Relaxed point defects in Th2Rh2O7 (Fd-3m)

Each is one defect in a periodic cell, named by the atoms that it adds and removes. Nearby atoms may have rearranged, and its site needn't be the most stable one. Unless it was free, the lattice is the bulk crystal's, which may come from another functional.

One interstitial Th atom (O56Rh16Th17, charge +2), loosely relaxed in r2SCAN:
89
Lattice="0 10.4552 0 -10.4552 0 0 0 0 10.4552" pbc="T T T"
Th -7.835 2.659 0.03
Rh -0.014 5.212 0.033
Rh -7.841 7.841 0.021
Th -2.568 7.848 0.029
Th -3.255 1.972 1.007
O -6.515 9.167 0.951
O -9.092 1.313 1.318
O -6.201 1.356 1.317
O -1.51 3.715 1.326
O -3.913 6.59 1.318
O -3.871 9.481 1.318
O -1.293 1.021 1.447
O -4.205 3.934 1.447
O -9.215 4.26 1.351
O -0.967 6.466 1.352
O -6.875 6.572 1.352
O -9.111 8.807 1.351
O -6.694 3.911 1.73
O -1.317 8.986 1.731
Th -7.85 -0.001 2.649
Th -10.404 2.611 2.689
Rh -5.356 2.748 2.723
Rh -7.876 5.255 2.659
Th -2.615 5.277 2.688
Rh -10.427 7.806 2.659
Th -5.226 7.831 2.65
Rh -2.479 10.325 2.724
O -3.797 1.43 3.527
O -9.121 6.561 3.667
O -6.536 6.234 3.927
O -9.448 9.145 3.927
O -6.516 9.165 3.921
O -1.285 0.915 4.022
O -6.52 1.639 3.96
O -8.816 3.937 3.954
O -4.311 3.942 4.022
O -1.298 3.928 3.998
O -1.289 6.865 3.955
O -3.588 9.162 3.961
O -9.104 1.291 4.273
O -3.935 6.578 4.273
Th -5.206 0.021 5.213
Rh -7.835 2.625 5.247
Th -10.419 5.262 5.213
Rh -5.24 5.278 5.249
Rh -2.601 7.847 5.247
Rh -10.404 10.441 5.248
Th -7.812 7.87 5.267
Th -2.55 2.677 5.373
O -6.546 3.961 6.216
O -1.265 9.136 6.217
O -6.852 1.317 6.531
O -3.938 1.289 6.498
O -0.882 1.329 6.506
O -9.123 3.62 6.543
O -3.898 4.344 6.507
O -1.607 6.558 6.542
O -3.909 8.83 6.531
O -9.135 6.547 6.554
O -6.223 6.573 6.553
O -9.109 9.459 6.552
O -6.486 9.196 6.819
O -1.254 3.972 6.887
Rh -10.331 2.569 7.829
Th -5.291 2.66 7.757
Th -7.863 5.22 7.845
Rh -2.658 5.352 7.83
Th -0.008 7.818 7.845
Rh -5.231 7.894 7.828
Th -2.567 10.392 7.755
Rh -7.787 10.45 7.828
O -9.017 1.321 8.799
O -3.905 6.665 8.799
Rh -2.491 2.737 8.976
O -1.055 1.376 9.065
O -3.851 4.172 9.066
O -6.59 6.909 9.106
O -8.772 9.091 9.105
O -6.51 0.958 9.153
O -9.43 3.914 9.172
O -6.552 3.947 9.162
O -1.313 6.252 9.173
O -1.28 9.131 9.162
O -4.268 9.172 9.153
O -3.924 1.301 9.29
O -9.18 6.501 9.568
Th -5.315 5.407 10.409
Th -10.273 10.368 10.407
Rh -5.261 10.422 10.43

One interstitial Th atom (O56Rh16Th17, charge +3, atomic moments summing to 1 μB), loosely relaxed in r2SCAN:
89
Lattice="0 10.4552 0 -10.4552 0 0 0 0 10.4552" pbc="T T T"
Th -7.838 2.655 0.03
Rh -0.013 5.213 0.03
Rh -7.833 7.848 0.021
Th -2.572 7.845 0.029
O -6.507 9.175 0.941
Th -3.233 1.993 1.002
O -9.093 1.311 1.319
O -6.205 1.357 1.309
O -1.525 3.701 1.321
O -3.915 6.589 1.318
O -3.87 9.477 1.309
O -9.217 4.26 1.351
O -0.966 6.465 1.351
O -6.876 6.576 1.357
O -9.107 8.806 1.357
O -1.294 1.018 1.454
O -4.208 3.933 1.454
O -6.694 3.916 1.724
O -1.311 8.988 1.725
Th -7.847 0.005 2.655
Th -10.4 2.613 2.69
Rh -5.36 2.744 2.717
Rh -7.876 5.254 2.663
Th -2.612 5.282 2.689
Rh -10.428 7.806 2.663
Th -5.22 7.833 2.655
Rh -2.482 10.322 2.717
O -3.798 1.429 3.511
O -9.121 6.561 3.667
O -6.536 6.228 3.931
O -9.454 9.146 3.931
O -6.518 9.163 3.921
O -1.295 0.912 4.027
O -6.524 1.641 3.96
O -8.823 3.941 3.966
O -4.315 3.931 4.027
O -1.298 3.929 3.996
O -1.286 6.859 3.966
O -3.586 9.158 3.96
O -9.111 1.287 4.279
O -3.939 6.57 4.279
Th -5.211 0.015 5.213
Rh -7.846 2.616 5.25
Th -10.418 5.264 5.206
Rh -2.611 7.836 5.25
Th -2.566 2.661 5.335
Rh -5.244 5.273 5.253
Th -7.815 7.868 5.262
Rh -10.409 10.437 5.252
O -6.561 3.961 6.219
O -1.265 9.12 6.219
O -6.864 1.307 6.522
O -3.939 1.287 6.499
O -0.898 1.321 6.52
O -3.905 4.328 6.52
O -3.919 8.818 6.522
O -9.129 3.581 6.567
O -9.139 6.543 6.554
O -6.223 6.571 6.557
O -1.645 6.552 6.567
O -9.111 9.459 6.557
O -6.487 9.195 6.83
O -1.242 3.984 6.895
Th -5.311 2.655 7.74
Th -2.57 10.371 7.739
Rh -10.357 2.575 7.841
Rh -2.652 5.325 7.841
Rh -5.232 7.892 7.827
Rh -7.79 10.45 7.827
Th -7.859 5.228 7.85
Th 0.001 7.822 7.851
O -9.028 1.326 8.792
Rh -2.393 2.834 8.84
O -3.901 6.654 8.792
O -6.486 0.963 9.134
O -1.087 1.403 9.105
O -3.824 4.14 9.105
O -6.585 6.909 9.113
O -8.773 9.097 9.112
O -4.263 9.196 9.134
O -9.44 3.917 9.169
O -6.546 3.947 9.163
O -1.31 6.241 9.169
O -1.279 9.136 9.163
O -3.821 1.405 9.273
O -9.178 6.504 9.578
Th -5.331 5.406 10.433
Th -10.276 10.351 10.432
Rh -5.258 10.424 10.42

One interstitial Th atom (O56Rh16Th17, charge +1, atomic moments summing to 1 μB), loosely relaxed in r2SCAN:
89
Lattice="0 10.4552 0 -10.4552 0 0 0 0 10.4552" pbc="T T T"
Th -7.827 2.648 0.034
Rh -0.012 5.214 0.025
Rh -7.866 7.815 0.043
Th -2.578 7.855 0.033
Th -3.233 1.994 0.928
O -6.572 9.11 1.053
O -9.094 1.309 1.32
O -6.21 1.348 1.329
O -1.507 3.719 1.342
O -9.219 4.255 1.348
O -6.899 6.53 1.344
O -0.972 6.463 1.348
O -3.918 6.588 1.319
O -9.152 8.783 1.344
O -3.878 9.472 1.329
O -1.292 1.022 1.452
O -4.205 3.934 1.452
O -6.698 3.892 1.736
O -1.335 8.984 1.736
Th -5.245 7.834 2.636
Th -7.848 10.436 2.636
Th -10.407 2.602 2.694
Rh -5.346 2.731 2.72
Rh -7.88 5.241 2.661
Th -2.625 5.275 2.694
Rh -10.441 7.802 2.661
Rh -2.496 10.335 2.72
O -3.804 1.423 3.542
O -9.121 6.561 3.662
O -6.544 6.231 3.927
O -9.45 9.138 3.927
O -6.519 9.162 3.936
O -1.289 0.925 4.023
O -6.521 1.625 3.953
O -8.824 3.93 3.959
O -4.301 3.937 4.023
O -1.3 3.927 3.999
O -1.296 6.858 3.959
O -3.601 9.16 3.953
O -9.102 1.289 4.276
O -3.938 6.58 4.276
Th -5.199 0.028 5.206
Rh -7.825 2.622 5.246
Th -10.419 5.263 5.205
Rh -5.238 5.278 5.246
Rh -2.605 7.857 5.246
Rh -10.404 10.444 5.246
Th -7.812 7.87 5.274
Th -2.545 2.681 5.39
O -6.534 3.958 6.219
O -1.269 9.148 6.219
O -6.846 1.319 6.528
O -3.94 1.287 6.498
O -0.862 1.341 6.497
O -9.102 3.617 6.54
O -3.885 4.365 6.498
O -1.61 6.579 6.54
O -3.908 8.836 6.528
O -9.136 6.546 6.555
O -6.223 6.575 6.553
O -9.107 9.459 6.554
O -6.484 9.198 6.819
O -1.225 4.001 6.858
Rh -7.782 0.005 7.829
Rh -10.312 2.58 7.818
Th -5.268 2.661 7.778
Th -7.853 5.221 7.844
Rh -2.646 5.369 7.818
Th -0.005 7.829 7.844
Rh -5.222 7.9 7.828
Th -2.565 10.414 7.778
O -9.011 1.331 8.792
O -3.896 6.671 8.791
Rh -2.446 2.781 8.925
O -6.503 0.989 9.143
O -1.045 1.341 9.071
O -3.886 4.181 9.071
O -6.585 6.907 9.117
O -8.775 9.097 9.117
O -4.237 9.179 9.143
O -9.418 3.919 9.168
O -6.56 3.946 9.164
O -1.308 6.263 9.168
O -1.28 9.122 9.164
O -3.927 1.3 9.312
O -9.184 6.497 9.544
Th -5.31 5.4 10.403
Th -10.281 10.373 10.403
Rh -5.259 10.423 10.441

O in place of one Rh atom (O57Rh15Th16, charge -1), loosely relaxed in r2SCAN:
88
Lattice="0 10.4552 0 -10.4552 0 0 0 0 10.4552" pbc="T T T"
Th -7.837 2.622 0.011
Rh -2.585 2.604 0.013
Th -5.239 5.225 0.02
Rh -0.015 5.225 0.011
Th -2.616 7.834 0.009
Rh -7.854 7.867 0.004
Rh -5.233 10.438 0.01
O -1.303 3.91 0.984
O -6.558 9.157 0.98
O -3.954 3.537 1.244
O -6.925 6.496 1.223
O -9.15 1.312 1.313
O -6.234 1.297 1.314
O -1.605 1.29 1.298
O -9.159 4.22 1.311
O -3.93 6.527 1.271
O -0.997 6.549 1.3
O -9.169 8.849 1.293
O -3.901 9.466 1.294
O -6.523 3.933 1.611
O -1.298 9.161 1.624
Rh -5.191 2.582 2.587
Th -0.031 2.606 2.618
Rh -7.879 5.273 2.576
Rh -0.012 7.845 2.608
Th -7.86 10.43 2.618
Rh -2.611 10.45 2.612
Th -2.652 5.244 2.673
Th -5.208 7.829 2.657
O -9.231 6.485 3.544
O -3.972 1.231 3.554
O -6.702 6.553 3.744
O -3.975 3.763 3.784
O -1.32 0.98 3.918
O -6.55 1.625 3.92
O -8.84 3.905 3.917
O -1.271 3.923 3.938
O -9.481 9.141 3.912
O -6.533 9.208 3.939
O -3.799 6.662 3.991
O -1.251 6.888 3.954
O -3.57 9.213 3.961
O -9.178 1.288 4.256
O -5.93 4.589 5.082
Th -5.249 0.02 5.245
Rh -7.859 2.589 5.215
Th -2.646 2.65 5.242
Th -10.441 5.208 5.232
Th -7.811 7.812 5.232
Rh -2.602 7.854 5.192
Rh -0.007 10.451 5.228
O -6.556 3.828 5.985
O -1.312 9.14 6.235
O -3.91 1.251 6.548
O -9.203 6.54 6.536
O -1.635 6.511 6.519
O -3.944 8.814 6.522
O -9.155 9.496 6.547
O -0.963 1.299 6.55
O -6.852 1.357 6.582
O -9.093 3.604 6.572
O -3.819 3.917 6.732
O -6.531 6.634 6.72
O -1.232 3.945 6.904
O -6.51 9.222 6.903
Th -0.021 7.855 7.81
Th -2.596 10.425 7.813
Rh -7.845 0.025 7.855
Rh -10.43 2.611 7.854
Th -5.11 2.574 7.948
Rh -2.588 5.188 7.876
Th -7.878 5.333 7.924
Rh -5.269 7.861 7.869
O -3.942 6.513 8.828
O -9.138 1.318 8.856
O -1.291 1.615 9.14
O -6.535 3.925 9.112
O -1.303 6.236 9.139
O -4.229 9.146 9.139
O -8.846 9.165 9.139
O -6.541 0.978 9.186
O -9.476 3.919 9.18
O -3.542 3.952 9.246
O -6.508 6.915 9.234
O -1.308 9.142 9.154
O -3.887 1.282 9.493
O -9.161 6.557 9.483
Th -10.453 0.005 10.447

O in place of one Rh atom (O57Rh15Th16, charge -3), loosely relaxed in r2SCAN:
88
Lattice="0 10.4552 0 -10.4552 0 0 0 0 10.4552" pbc="T T T"
Rh -5.201 0.018 0.003
Th -7.789 2.567 0.02
Rh -7.818 7.881 0.036
O -1.326 3.931 0.972
O -6.555 9.195 1.024
O -3.958 3.567 1.246
O -9.135 1.274 1.322
O -6.216 1.285 1.314
O -1.602 1.3 1.28
O -9.191 4.157 1.258
O -6.915 6.523 1.279
O -3.915 6.547 1.258
O -0.96 6.538 1.283
O -9.192 8.843 1.299
O -3.886 9.488 1.291
O -6.538 3.901 1.578
O -1.295 9.154 1.617
Rh -7.904 5.196 2.505
Rh -2.587 0.014 2.601
Rh -5.183 2.577 2.574
Th -0.029 2.604 2.591
Rh -10.445 7.835 2.606
Th -5.151 7.921 2.588
Th -2.71 5.209 2.659
Th -7.9 10.381 2.677
O -3.934 1.263 3.548
O -9.155 6.497 3.515
O -6.565 6.211 3.553
O -4.001 3.797 3.825
O -1.29 0.964 3.916
O -6.533 1.593 3.901
O -8.849 3.868 3.86
O -1.273 3.934 3.902
O -1.265 6.871 3.914
O -3.539 9.231 3.936
O -3.841 6.707 3.965
O -9.455 9.095 3.951
O -6.492 9.147 3.959
O -9.162 1.275 4.204
O -6.513 5.901 4.969
Th -10.413 5.289 5.111
Th -5.2 0.058 5.203
Rh -7.872 2.533 5.239
Rh -2.576 7.872 5.173
Rh -10.438 10.423 5.228
Th -2.618 2.688 5.262
Th -7.633 7.791 5.421
O -1.27 9.114 6.235
O -9.244 3.506 6.432
O -6.914 1.183 6.455
O -3.895 1.288 6.539
O -0.98 1.28 6.527
O -6.642 3.671 6.497
O -9.19 6.516 6.501
O -1.606 6.52 6.495
O -3.919 8.845 6.492
O -9.115 9.445 6.555
O -3.792 4.023 6.655
O -1.229 3.958 6.872
O -6.445 9.227 6.959
O -6.582 6.665 7.111
Th -7.929 5.03 7.741
Rh -0.015 2.582 7.827
Th -5.172 2.666 7.845
Th -2.588 10.422 7.804
Rh -2.553 5.197 7.852
Th -10.398 7.807 7.853
Rh -7.835 10.453 7.854
Rh -5.216 7.916 7.974
O -9.162 1.283 8.828
O -3.864 6.547 8.844
O -6.522 0.991 9.145
O -1.307 1.611 9.142
O -1.251 6.242 9.122
O -1.272 9.129 9.128
O -9.499 3.852 9.157
O -6.546 3.925 9.188
O -3.552 3.976 9.212
O -8.822 9.169 9.18
O -4.123 9.198 9.158
O -3.897 1.307 9.476
O -9.058 6.499 9.455
O -6.261 7.122 9.484
Th -10.452 0.001 10.435
Rh -10.445 5.205 10.438
Th -5.261 5.274 10.436
Th -2.558 7.806 10.444
Rh -2.611 2.618 10.451

O in place of one Rh atom (O57Rh15Th16, charge -2, atomic moments summing to 1 μB), loosely relaxed in r2SCAN:
88
Lattice="0 10.4552 0 -10.4552 0 0 0 0 10.4552" pbc="T T T"
Rh -5.202 0.016 0.001
Th -7.792 2.563 0.024
Rh -7.824 7.88 0.038
O -1.323 3.934 0.971
O -6.559 9.196 1.023
O -3.961 3.567 1.243
O -3.914 6.544 1.247
O -9.131 1.272 1.327
O -6.21 1.289 1.315
O -1.606 1.298 1.279
O -9.187 4.161 1.262
O -6.921 6.522 1.277
O -0.956 6.547 1.276
O -9.192 8.837 1.298
O -3.876 9.493 1.285
O -6.54 3.905 1.61
O -1.29 9.151 1.639
Rh -7.907 5.201 2.502
Rh -2.579 0.008 2.605
Rh -5.187 2.583 2.579
Th -0.032 2.598 2.591
Rh -10.438 7.831 2.597
Th -5.144 7.922 2.577
Th -2.71 5.211 2.654
Th -7.897 10.376 2.686
O -3.934 1.261 3.524
O -9.16 6.492 3.483
O -6.568 6.201 3.559
O -3.998 3.786 3.817
O -1.293 0.963 3.917
O -6.531 1.602 3.903
O -8.84 3.874 3.86
O -1.27 3.938 3.899
O -1.262 6.881 3.91
O -3.54 9.234 3.937
O -3.837 6.713 3.955
O -9.459 9.088 3.951
O -6.488 9.146 3.961
O -9.165 1.273 4.204
O -6.522 5.89 4.969
Th -10.422 5.293 5.108
Th -5.204 0.06 5.201
Rh -7.876 2.531 5.239
Rh -2.582 7.869 5.177
Rh -10.441 10.419 5.228
Th -2.61 2.693 5.255
Th -7.63 7.791 5.428
O -1.272 9.113 6.237
O -9.252 3.507 6.428
O -6.915 1.178 6.452
O -3.891 1.29 6.533
O -0.975 1.286 6.528
O -6.647 3.66 6.503
O -9.192 6.515 6.497
O -1.613 6.515 6.492
O -3.925 8.841 6.488
O -9.112 9.447 6.557
O -3.779 4.019 6.663
O -1.231 3.961 6.896
O -6.443 9.231 6.984
O -6.577 6.667 7.119
Th -7.935 5.022 7.744
Rh -0.015 2.584 7.831
Rh -2.563 5.203 7.847
Th -2.586 10.424 7.8
Rh -7.84 0 7.854
Th -5.17 2.656 7.852
Th -10.395 7.813 7.853
Rh -5.212 7.915 7.973
O -9.165 1.283 8.812
O -3.871 6.544 8.823
O -6.529 0.99 9.148
O -1.303 1.612 9.144
O -1.255 6.235 9.118
O -1.269 9.133 9.134
O -9.501 3.848 9.164
O -6.549 3.919 9.192
O -3.551 3.978 9.211
O -8.82 9.175 9.186
O -4.126 9.195 9.153
O -3.894 1.304 9.478
O -9.056 6.504 9.451
O -6.255 7.139 9.492
Th -10.449 0.012 10.441
Rh -2.606 2.621 10.446
Rh -10.439 5.211 10.441
Th -5.269 5.273 10.435
Th -2.557 7.804 10.443

O in place of one Th atom (O57Rh16Th15, charge -2), loosely relaxed in r2SCAN:
88
Lattice="0 10.4552 0 -10.4552 0 0 0 0 10.4552" pbc="T T T"
Th -5.23 5.227 0.012
O -0.981 9.47 0.736
O -1.36 3.994 0.941
O -6.461 9.096 0.942
O -9.255 1.203 1.19
O -6.278 1.278 1.274
O -3.967 3.632 1.3
O -9.179 4.18 1.274
O -6.826 6.489 1.301
O -3.886 6.573 1.281
O -0.926 6.515 1.367
O -3.941 9.531 1.365
O -1.959 1.551 1.532
O -8.904 8.497 1.535
O -6.573 3.884 1.596
O -1.362 9.094 2.085
Th -0.096 2.474 2.465
Th -7.983 10.36 2.461
Rh -5.3 2.609 2.585
Rh -7.847 5.154 2.588
Th -2.588 5.256 2.591
Th -5.203 7.864 2.596
Rh -2.708 0.062 2.724
Rh -10.395 7.748 2.725
O -4.01 1.335 3.61
O -9.122 6.447 3.612
O -6.574 1.611 3.879
O -8.849 3.882 3.88
O -4.266 3.93 3.889
O -1.29 3.904 3.88
O -6.528 6.192 3.89
O -6.557 9.166 3.88
O -1.388 0.985 4.002
O -1.303 6.828 3.975
O -9.475 9.071 4.003
O -3.631 9.155 3.974
O -9.177 1.279 4.164
O -3.909 6.547 4.244
Th -5.261 0.012 5.233
Rh -0.002 0.002 5.219
Rh -7.857 2.6 5.15
Th -2.648 2.653 5.2
Th -10.446 5.202 5.238
Rh -5.224 5.233 5.207
Th -7.81 7.813 5.202
Rh -2.595 7.863 5.282
O -6.54 3.916 6.191
O -1.276 9.184 6.22
O -6.859 1.314 6.495
O -3.92 1.328 6.526
O -0.953 1.374 6.473
O -9.143 3.6 6.495
O -3.914 4.274 6.529
O -9.13 6.541 6.532
O -6.183 6.543 6.528
O -3.896 8.872 6.548
O -9.087 9.505 6.476
O -1.587 6.564 6.55
O -6.506 9.143 6.849
O -1.315 3.953 6.85
Rh -7.801 0 7.796
Th -5.227 2.629 7.839
Rh -0.003 2.657 7.795
Th -7.824 5.228 7.835
Rh -2.592 5.295 7.84
Rh -5.165 7.866 7.84
Th -2.489 0.128 7.917
Th -10.329 7.968 7.931
O -9.004 1.455 8.532
O -3.884 6.575 8.813
O -1.454 1.916 9.001
O -8.543 9.005 9.005
O -1.31 9.153 8.976
O -6.492 0.957 9.09
O -9.501 3.967 9.089
O -3.613 3.971 9.124
O -6.487 6.844 9.123
O -6.565 3.891 9.166
O -1.264 6.261 9.156
O -4.197 9.195 9.153
O -3.974 1.383 9.493
O -9.072 6.482 9.494
Rh -5.223 0.008 10.446
Th -7.991 2.469 10.351
Rh -10.45 5.235 10.446
Rh -2.66 2.682 10.451
Rh -7.773 7.797 10.452
Th -2.495 7.969 10.451

O in place of one Th atom (O57Rh16Th15, charge -4), loosely relaxed in r2SCAN:
88
Lattice="0 10.4552 0 -10.4552 0 0 0 0 10.4552" pbc="T T T"
Rh -2.688 2.703 0.005
Th -5.241 5.216 0.016
Rh -7.752 7.771 0.006
O -0.994 9.457 0.738
O -1.372 4.008 0.938
O -6.448 9.085 0.94
O -9.268 1.191 1.193
O -6.281 1.274 1.268
O -3.982 3.663 1.317
O -9.183 4.176 1.268
O -6.794 6.474 1.316
O -3.89 6.568 1.282
O -0.93 6.509 1.37
O -3.947 9.526 1.367
O -1.946 1.568 1.561
O -6.584 3.873 1.583
O -8.886 8.507 1.564
O -1.415 9.042 2.075
Th -0.107 2.467 2.454
Th -7.99 10.351 2.451
Rh -5.311 2.612 2.59
Rh -7.845 5.145 2.592
Th -2.59 5.254 2.592
Th -5.205 7.864 2.595
Rh -2.712 0.051 2.736
Rh -10.407 7.744 2.739
O -4.01 1.342 3.635
O -9.116 6.446 3.638
O -6.58 1.605 3.868
O -8.853 3.876 3.868
O -4.27 3.931 3.891
O -1.287 3.907 3.879
O -6.527 6.188 3.892
O -6.553 9.168 3.879
O -1.387 0.973 4.009
O -1.321 6.81 3.979
O -9.486 9.071 4.01
O -3.648 9.137 3.978
O -9.176 1.28 4.16
O -3.911 6.546 4.25
Rh -7.845 2.612 5.138
Rh -10.453 0.006 5.222
Th -5.245 0.003 5.242
Th -2.645 2.649 5.189
Rh -5.224 5.234 5.205
Th -0.001 5.216 5.246
Th -7.813 7.813 5.193
Rh -2.596 7.863 5.293
O -6.534 3.922 6.177
O -1.267 9.194 6.223
O -6.816 1.334 6.477
O -3.905 1.331 6.535
O -0.952 1.39 6.461
O -9.123 3.642 6.477
O -3.92 4.28 6.523
O -6.178 6.538 6.522
O -9.128 6.554 6.541
O -9.071 9.505 6.465
O -1.587 6.576 6.559
O -3.884 8.872 6.557
O -1.341 3.965 6.81
O -6.494 9.117 6.81
Rh -7.773 0.001 7.768
Th -5.231 2.629 7.833
Rh -0.003 2.686 7.768
Th -7.826 5.225 7.83
Rh -2.599 5.302 7.835
Rh -5.157 7.859 7.833
Th -2.452 0.177 7.955
Th -10.279 8.006 7.966
O -9.004 1.455 8.555
O -3.879 6.579 8.836
O -1.43 1.88 9.028
O -8.577 9.032 9.034
O -1.329 9.132 8.969
O -6.476 0.954 9.076
O -9.503 3.983 9.075
O -3.638 3.976 9.105
O -6.482 6.819 9.104
O -6.576 3.881 9.161
O -1.257 6.261 9.156
O -4.198 9.201 9.153
O -3.984 1.396 9.495
O -9.06 6.473 9.497
Th -8.023 2.435 10.314
Rh -5.22 0.01 10.446
Rh -10.448 5.237 10.446
Th -2.5 7.963 10.443

O in place of one Th atom (O57Rh16Th15, charge -6), loosely relaxed in r2SCAN:
88
Lattice="0 10.4552 0 -10.4552 0 0 0 0 10.4552" pbc="T T T"
Th -5.278 5.178 -0.001
Th -2.488 7.966 0.088
O -9.652 0.803 0.804
O -1.375 3.95 0.9
O -6.504 9.079 0.899
O -6.162 1.235 1.23
O -9.219 4.292 1.231
O -3.949 3.611 1.302
O -6.844 6.506 1.302
O -3.92 6.54 1.277
O -0.978 6.461 1.334
O -3.993 9.476 1.334
O -1.947 1.44 1.439
O -9.015 8.506 1.438
O -6.441 4.013 1.662
O -1.508 8.946 1.851
O -8.281 2.173 2.166
Th -0.058 2.342 2.339
Th -8.113 10.392 2.338
Rh -5.265 2.597 2.597
Rh -7.856 5.19 2.597
Th -2.611 5.185 2.571
Th -5.274 7.849 2.577
Rh -0.033 7.753 2.65
Rh -2.702 10.422 2.65
O -3.95 1.302 3.607
O -9.153 6.505 3.608
O -1.279 3.827 3.827
O -6.628 9.18 3.825
O -1.376 0.9 3.949
O -4.252 3.905 3.905
O -6.55 6.202 3.905
O -1.358 6.774 3.942
O -9.556 9.079 3.949
O -3.679 9.098 3.943
O -6.448 1.654 4.005
O -8.8 4.006 4.005
O -3.943 6.514 4.233
O -9.221 1.234 4.288
Th -5.278 -0.001 5.176
Rh -7.856 2.598 5.188
Th -2.613 2.572 5.184
Th -10.453 5.181 5.179
Rh -5.239 5.216 5.214
Th -7.877 7.848 5.176
Rh -0.03 10.425 5.228
Rh -2.644 7.81 5.272
O -6.548 3.906 6.202
O -1.323 9.131 6.285
O -6.842 1.304 6.503
O -3.919 1.278 6.535
O -0.979 1.337 6.459
O -9.15 3.612 6.503
O -3.942 4.238 6.512
O -9.172 6.539 6.535
O -6.218 6.513 6.511
O -1.636 6.537 6.535
O -3.917 8.818 6.536
O -9.118 9.475 6.458
O -1.357 3.944 6.775
O -6.51 9.099 6.777
Rh -0.034 2.652 7.75
Rh -7.803 10.422 7.75
Th -5.269 2.576 7.844
Th -7.878 5.182 7.844
Rh -2.643 5.274 7.809
Rh -5.182 7.811 7.809
Th -2.49 0.089 7.962
Th -10.365 7.968 7.967
O -9.019 1.436 8.5
O -3.919 6.536 8.814
O -1.509 1.851 8.943
O -8.603 8.946 8.944
O -6.505 0.899 9.076
O -3.68 3.944 9.097
O -9.556 3.95 9.076
O -1.323 6.285 9.13
O -6.51 6.775 9.096
O -4.169 9.13 9.13
O -6.628 3.825 9.177
O -1.211 9.247 9.243
O -3.993 1.336 9.472
O -9.117 6.461 9.472
Th -8.119 2.336 10.385
Rh -2.702 2.652 10.42
Rh -0.029 5.23 10.423
Rh -7.803 7.753 10.421
Rh -5.224 10.425 10.423

O in place of one Th atom (O57Rh16Th15, charge -3, atomic moments summing to 1 μB), loosely relaxed in r2SCAN:
88
Lattice="0 10.4552 0 -10.4552 0 0 0 0 10.4552" pbc="T T T"
Th -5.229 5.229 0.008
Th -2.49 7.968 0.004
O -0.987 9.469 0.741
O -1.366 4.003 0.937
O -6.454 9.091 0.937
O -9.256 1.201 1.188
O -6.28 1.275 1.273
O -3.976 3.648 1.304
O -9.182 4.177 1.273
O -6.81 6.481 1.304
O -3.887 6.572 1.284
O -0.927 6.51 1.368
O -3.947 9.529 1.368
O -1.954 1.565 1.549
O -8.892 8.502 1.549
O -6.58 3.877 1.581
O -1.401 9.057 2.078
Th -0.109 2.467 2.455
Th -7.99 10.347 2.454
Rh -5.306 2.612 2.588
Rh -7.845 5.15 2.589
Th -2.591 5.252 2.59
Th -5.207 7.866 2.592
Rh -2.713 0.056 2.733
Rh -10.402 7.745 2.734
O -4.011 1.342 3.632
O -9.116 6.447 3.631
O -6.58 1.61 3.874
O -8.849 3.878 3.874
O -4.266 3.932 3.889
O -1.287 3.905 3.879
O -6.526 6.191 3.89
O -6.556 9.168 3.879
O -1.387 0.976 4.008
O -1.314 6.813 3.978
O -9.482 9.071 4.008
O -3.645 9.144 3.978
O -9.179 1.278 4.16
O -3.911 6.546 4.247
Rh -7.855 2.603 5.146
Rh -10.454 0.004 5.223
Th -5.255 0.009 5.236
Th -2.643 2.65 5.196
Th -10.446 5.207 5.24
Rh -5.223 5.234 5.206
Th -7.81 7.814 5.197
Rh -2.596 7.862 5.286
O -6.539 3.918 6.183
O -1.272 9.187 6.223
O -6.843 1.32 6.488
O -3.915 1.33 6.53
O -0.952 1.379 6.471
O -9.137 3.615 6.489
O -3.915 4.275 6.524
O -9.127 6.544 6.533
O -6.182 6.542 6.524
O -9.08 9.506 6.472
O -1.584 6.57 6.555
O -3.888 8.874 6.554
O -1.321 3.956 6.836
O -6.502 9.136 6.837
Rh -7.794 0.003 7.787
Th -5.233 2.63 7.834
Rh 0 2.664 7.787
Th -7.827 5.225 7.832
Rh -2.593 5.298 7.837
Rh -5.16 7.864 7.837
Th -2.479 0.148 7.932
Th -10.309 7.979 7.936
O -8.995 1.464 8.538
O -3.879 6.579 8.826
O -1.445 1.901 9.008
O -8.558 9.014 9.009
O -1.312 9.148 8.975
O -6.486 0.956 9.086
O -9.501 3.972 9.085
O -3.625 3.974 9.11
O -6.484 6.832 9.11
O -6.567 3.891 9.164
O -1.26 6.262 9.156
O -4.196 9.198 9.156
O -3.979 1.391 9.491
O -9.066 6.478 9.492
Th -7.994 2.464 10.347
Rh -5.22 0.009 10.447
Rh -10.449 5.237 10.447
Rh -2.672 2.695 10.452
Rh -7.761 7.786 10.452
